Relaxed structures: F-43m BeTe(110) on Pmc21 AlInN2(100) [wurtzite (11-20)]

4 cells of BeTe(110) on 3 of AlInN2(100), with [001] along [010]; the film is strained by +2.1% and +0.9% in the plane and −0.6% along its normal. The learned potential PET-MAD placed the film on the substrate, for up to three pairs of terminations. DFT then relaxed up to 6 Å on each side of the interface, with the rest of the substrate held and the rest of the film rigid, and the same atoms of each slab alone.

The strained slab of F-43m BeTe(110) alone (40 Be and 40 Te atoms), relaxed in r2SCAN+rVV10:
80
Lattice="0 5.7621 0 -16.1045 0 0 0 0 32" pbc="T T F"
Te -15.001 2.305 6.976
Te -10.976 2.305 6.976
Te -6.949 2.305 6.976
Te -2.923 2.305 6.976
Be -12.989 3.422 7.602
Be -8.962 3.421 7.603
Be -4.936 3.422 7.602
Be -0.91 3.422 7.602
Be -15.004 0.958 9.022
Be -10.978 0.958 9.022
Be -6.952 0.958 9.023
Be -2.925 0.958 9.022
Te -12.99 5.287 9.086
Te -8.964 5.287 9.087
Te -4.938 5.287 9.087
Te -0.912 5.287 9.087
Te -15.005 2.389 11.048
Te -10.979 2.389 11.048
Te -6.952 2.389 11.048
Te -2.926 2.389 11.048
Be -12.992 3.822 11.067
Be -8.966 3.822 11.068
Be -4.939 3.822 11.067
Be -0.913 3.822 11.067
Be -15.007 0.949 13.027
Be -10.981 0.949 13.027
Be -6.955 0.949 13.027
Be -2.929 0.949 13.027
Te -12.994 5.279 13.027
Te -8.968 5.279 13.027
Te -4.942 5.279 13.027
Te -0.916 5.279 13.027
Te -15.007 2.398 15.01
Te -10.981 2.398 15.01
Te -6.955 2.398 15.01
Te -2.929 2.398 15.01
Be -12.994 3.83 15.01
Be -8.968 3.83 15.01
Be -4.942 3.83 15.01
Be -0.916 3.83 15.01
Be -15.007 0.949 16.993
Be -10.981 0.949 16.993
Be -6.955 0.949 16.993
Be -2.929 0.949 16.993
Te -12.994 5.279 16.993
Te -8.968 5.279 16.993
Te -4.942 5.279 16.993
Te -0.916 5.279 16.993
Te -15.007 2.398 18.976
Te -10.981 2.398 18.976
Te -6.955 2.398 18.976
Te -2.929 2.398 18.976
Be -12.994 3.83 18.976
Be -8.968 3.83 18.976
Be -4.942 3.83 18.976
Be -0.916 3.83 18.976
Be -15.005 0.941 20.936
Be -10.979 0.941 20.936
Be -6.953 0.941 20.936
Be -2.926 0.941 20.936
Te -12.992 5.271 20.952
Te -8.966 5.271 20.952
Te -4.939 5.271 20.952
Te -0.913 5.271 20.952
Te -15.004 2.409 22.915
Te -10.978 2.409 22.915
Te -6.952 2.409 22.915
Te -2.926 2.409 22.915
Be -12.991 3.843 22.979
Be -8.965 3.843 22.979
Be -4.939 3.843 22.979
Be -0.913 3.843 22.979
Be -15.001 0.542 24.401
Be -10.975 0.542 24.401
Be -6.949 0.542 24.401
Be -2.923 0.542 24.401
Te -12.988 5.19 25.024
Te -8.962 5.19 25.024
Te -4.936 5.19 25.024
Te -0.91 5.19 25.024

The interface (36 Al, 40 Be, 36 In, 72 N and 40 Te atoms), relaxed in r2SCAN+rVV10:
224
Lattice="0 5.7621 0 -16.1045 0 0 0 0 51.2" pbc="T T F"
In -13.349 0.914 6.831
In -7.981 0.914 6.831
In -2.613 0.914 6.831
N -11.294 1.071 6.789
N -5.926 1.071 6.789
N -0.557 1.071 6.789
N -13.979 4.695 6.792
N -8.611 4.695 6.792
N -3.243 4.695 6.792
In -16.035 4.851 6.829
In -10.666 4.851 6.829
In -5.298 4.851 6.829
N -14.235 2.113 8.335
N -8.867 2.113 8.335
N -3.499 2.113 8.335
N -11.55 3.653 8.334
N -6.182 3.653 8.334
N -0.814 3.653 8.334
Al -10.748 1.951 8.351
Al -5.379 1.951 8.351
Al -0.011 1.951 8.351
Al -13.431 3.813 8.351
Al -8.063 3.813 8.351
Al -2.695 3.813 8.351
In -13.43 1.01 10.014
In -8.062 1.01 10.014
In -2.693 1.01 10.014
N -11.246 1.095 10.017
N -5.878 1.095 10.017
N -0.51 1.095 10.017
N -13.929 4.669 10.019
N -8.561 4.669 10.019
N -3.193 4.669 10.019
In -10.745 4.753 10.014
In -5.377 4.753 10.014
In -0.009 4.753 10.014
Al -16.093 1.957 11.65
Al -10.725 1.957 11.65
Al -5.357 1.957 11.65
N -14.217 2.109 11.65
N -8.849 2.109 11.65
N -3.481 2.109 11.65
N -11.533 3.653 11.65
N -6.164 3.653 11.65
N -0.796 3.653 11.65
Al -13.409 3.805 11.65
Al -8.041 3.805 11.65
Al -2.673 3.805 11.65
In -13.416 1.014 13.294
In -8.048 1.014 13.294
In -2.68 1.014 13.294
N -11.235 1.093 13.294
N -5.867 1.093 13.294
N -0.499 1.093 13.294
In -16.101 4.748 13.294
N -13.919 4.669 13.294
In -10.732 4.748 13.294
N -8.551 4.669 13.294
In -5.364 4.748 13.294
N -3.183 4.669 13.294
Al -16.093 1.957 14.938
Al -10.725 1.957 14.938
Al -5.357 1.957 14.938
N -14.217 2.109 14.938
N -8.849 2.109 14.938
N -3.481 2.109 14.938
N -11.533 3.653 14.938
N -6.164 3.653 14.938
N -0.796 3.653 14.938
Al -13.409 3.805 14.938
Al -8.041 3.805 14.938
Al -2.673 3.805 14.938
In -13.416 1.014 16.582
In -8.048 1.014 16.582
In -2.68 1.014 16.582
N -11.235 1.093 16.582
N -5.867 1.093 16.582
N -0.499 1.093 16.582
In -16.101 4.748 16.582
N -13.919 4.669 16.582
In -10.732 4.748 16.582
N -8.551 4.669 16.582
In -5.364 4.748 16.582
N -3.183 4.669 16.582
Al -16.093 1.957 18.226
Al -10.725 1.957 18.226
Al -5.357 1.957 18.226
N -14.217 2.109 18.226
N -8.849 2.109 18.226
N -3.481 2.109 18.226
N -11.533 3.653 18.226
N -6.164 3.653 18.226
N -0.796 3.653 18.226
Al -13.409 3.805 18.226
Al -8.041 3.805 18.226
Al -2.673 3.805 18.226
In -13.416 1.014 19.87
In -8.048 1.014 19.87
In -2.68 1.014 19.87
N -11.235 1.093 19.87
N -5.867 1.093 19.87
N -0.499 1.093 19.87
In -16.101 4.748 19.87
N -13.919 4.669 19.87
In -10.732 4.748 19.87
N -8.551 4.669 19.87
In -5.364 4.748 19.87
N -3.183 4.669 19.87
Al -16.093 1.912 21.495
Al -10.717 1.995 21.462
Al -5.364 1.952 21.476
N -14.222 2.098 21.54
N -8.837 2.136 21.521
N -11.535 3.685 21.513
N -6.144 3.658 21.502
Al -13.405 3.801 21.486
Al -8.032 3.834 21.498
Al -2.68 3.782 21.518
N -3.46 2.065 21.592
N -0.793 3.618 21.572
N -5.94 1.012 23.01
N -11.232 1.094 23.045
N -0.529 0.961 23.089
N -14.006 4.706 23.067
N -8.607 4.767 23.075
In -13.366 1.02 23.178
N -3.156 4.643 23.178
In -5.396 4.727 23.217
In -10.765 4.773 23.249
In -2.729 1.008 23.337
In -8.137 1.088 23.251
In -0.045 4.646 23.273
Al -5.588 1.979 24.526
Al -15.939 1.752 24.615
Al -10.79 2.105 24.572
Al -13.439 3.837 24.625
Al -8.026 3.905 24.628
N -11.688 3.63 24.724
N -6.286 3.574 24.68
Al -2.788 3.686 24.747
N -14.162 2.151 24.87
N -8.982 2.339 24.86
N -3.801 2.136 24.959
N -1.079 3.002 25.11
Be -13.482 1.549 26.276
Be -8.95 1.74 26.388
Te -15.008 5.428 26.417
Te -7.067 0.234 26.465
Be -4.089 1.646 26.468
Be -1.301 2.293 26.509
Te -11.114 0.424 26.623
Te -2.658 5.617 26.728
Te -13.081 2.995 28.401
Te -4.903 2.974 28.417
Te -8.979 3.155 28.426
Be -11.058 4.495 28.424
Be -6.929 4.511 28.413
Be -15.048 4.367 28.601
Te -0.921 2.952 28.713
Be -2.913 4.347 28.728
Te -6.966 0.143 30.44
Be -12.996 1.583 30.427
Be -8.991 1.612 30.391
Be -4.982 1.571 30.45
Te -15.003 0.123 30.487
Te -11.007 0.142 30.451
Te -2.976 0.137 30.547
Be -0.928 1.443 30.579
Te -13.012 3.007 32.446
Te -8.986 3.007 32.446
Te -4.96 3.007 32.446
Te -0.934 3.007 32.446
Be -15.025 4.439 32.446
Be -10.999 4.439 32.446
Be -6.973 4.439 32.446
Be -2.947 4.439 32.446
Te -15.025 0.126 34.428
Te -10.999 0.126 34.428
Te -6.973 0.126 34.428
Te -2.947 0.126 34.428
Be -13.012 1.558 34.428
Be -8.986 1.558 34.428
Be -4.96 1.558 34.428
Be -0.934 1.558 34.428
Te -13.012 3.007 36.411
Te -8.986 3.007 36.411
Te -4.96 3.007 36.411
Te -0.934 3.007 36.411
Be -15.025 4.439 36.411
Be -10.999 4.439 36.411
Be -6.973 4.439 36.411
Be -2.947 4.439 36.411
Te -15.025 0.126 38.394
Te -10.999 0.126 38.394
Te -6.973 0.126 38.394
Te -2.947 0.126 38.394
Be -13.012 1.558 38.394
Be -8.986 1.558 38.394
Be -4.96 1.558 38.394
Be -0.934 1.558 38.394
Te -13.01 2.998 40.371
Te -8.984 2.998 40.371
Te -4.958 2.998 40.371
Te -0.931 2.998 40.371
Be -15.023 4.431 40.355
Be -10.997 4.431 40.355
Be -6.971 4.431 40.355
Be -2.945 4.431 40.355
Te -15.022 0.137 42.334
Te -10.996 0.137 42.334
Te -6.97 0.137 42.334
Te -2.944 0.137 42.334
Be -13.009 1.571 42.398
Be -8.983 1.571 42.398
Be -4.957 1.571 42.398
Be -0.931 1.571 42.398
Be -15.019 4.032 43.819
Be -10.993 4.032 43.819
Be -6.967 4.032 43.819
Be -2.941 4.032 43.819
Te -13.006 2.917 44.443
Te -8.98 2.917 44.443
Te -4.954 2.917 44.443
Te -0.928 2.917 44.443
